Relaxed surfaces of Hf5C4O (I4/m)

Miller indices refer to the conventional cell with roughly a = 7.3 Å, c = 4.6 Å. A slab's termination, or an adsorbate's site, needn't be the most stable one. Unless it was free, the lattice is the bulk crystal's, which may come from another functional.

A (001) slab (20 C, 25 Hf and 5 O atoms), relaxed in r2SCAN:
50
Lattice="7.3355 0 0 0 7.3355 0 0 0 24.1941" pbc="T T F"
C 5.139 0.728 7.486
C 0.728 2.196 7.486
C 6.608 5.139 7.486
C 2.196 6.608 7.486
Hf 0 0 7.602
Hf 2.897 1.409 7.597
Hf 5.927 2.897 7.597
O 3.668 3.668 7.607
Hf 1.409 4.439 7.597
Hf 4.439 5.927 7.597
O 0 0 9.759
Hf 5.07 0.773 9.838
C 2.929 1.479 9.76
Hf 0.773 2.265 9.838
C 5.857 2.929 9.76
Hf 3.668 3.668 9.836
C 1.479 4.406 9.76
Hf 6.563 5.07 9.838
C 4.406 5.857 9.76
Hf 2.265 6.563 9.838
Hf 0 0 12.097
C 5.148 0.738 12.097
Hf 2.894 1.402 12.097
C 0.738 2.187 12.097
Hf 5.934 2.894 12.097
O 3.668 3.668 12.097
Hf 1.402 4.442 12.097
C 6.598 5.148 12.097
Hf 4.442 5.934 12.097
C 2.187 6.598 12.097
O 0 0 14.435
Hf 5.07 0.773 14.356
C 2.929 1.479 14.434
Hf 0.773 2.265 14.356
C 5.857 2.929 14.434
Hf 3.668 3.668 14.359
C 1.479 4.406 14.434
Hf 6.563 5.07 14.356
C 4.406 5.857 14.434
Hf 2.265 6.563 14.356
Hf 0 0 16.592
Hf 2.897 1.409 16.597
Hf 5.927 2.897 16.597
O 3.668 3.668 16.587
Hf 1.409 4.439 16.597
Hf 4.439 5.927 16.597
C 5.139 0.728 16.708
C 0.728 2.196 16.708
C 6.608 5.139 16.708
C 2.196 6.608 16.708

A (310) slab (20 C, 25 Hf and 5 O atoms), relaxed in r2SCAN:
50
Lattice="4.5971 0 0 2.2985 11.5985 0 0 0 24.4386" pbc="T T F"
C 2.299 0.015 7.634
C 4.597 2.357 7.56
C 4.597 6.901 7.591
C 2.299 9.281 7.569
Hf 2.299 2.238 7.715
O 2.298 4.649 7.66
Hf 4.597 4.64 7.717
Hf 2.299 7.047 7.691
Hf 4.597 9.305 7.697
Hf 2.298 11.576 7.658
O 4.597 0.001 9.817
C 2.298 2.289 9.875
Hf 4.597 2.386 9.939
C 4.597 4.639 9.856
C 2.299 6.966 9.886
Hf 4.597 6.961 9.894
C 4.597 9.304 9.88
Hf 4.597 11.586 9.946
Hf 2.298 4.663 9.994
Hf 2.299 9.211 9.954
Hf 2.299 2.295 12.151
C 4.597 2.322 12.228
Hf 4.598 4.556 12.232
C 2.299 4.678 12.227
Hf 2.299 6.959 12.219
O 4.597 6.959 12.219
C 2.298 9.24 12.212
Hf 4.597 9.362 12.206
C 4.597 11.596 12.211
Hf 4.597 0.024 12.288
Hf 2.299 9.255 14.445
Hf 4.597 2.332 14.493
Hf 2.298 4.707 14.485
Hf 4.597 6.957 14.544
Hf 4.597 11.532 14.5
C 4.597 0.031 14.564
O 2.299 2.319 14.622
C 4.597 4.614 14.558
C 2.298 6.952 14.552
C 4.597 9.279 14.583
Hf 4.597 0.082 16.723
Hf 4.597 4.613 16.741
Hf 2.298 6.871 16.747
Hf 4.597 9.278 16.721
Hf 2.299 2.343 16.78
C 4.597 2.305 16.805
C 4.597 7.017 16.848
O 2.299 9.269 16.779
C 2.299 4.637 16.87
C 4.597 11.561 16.879
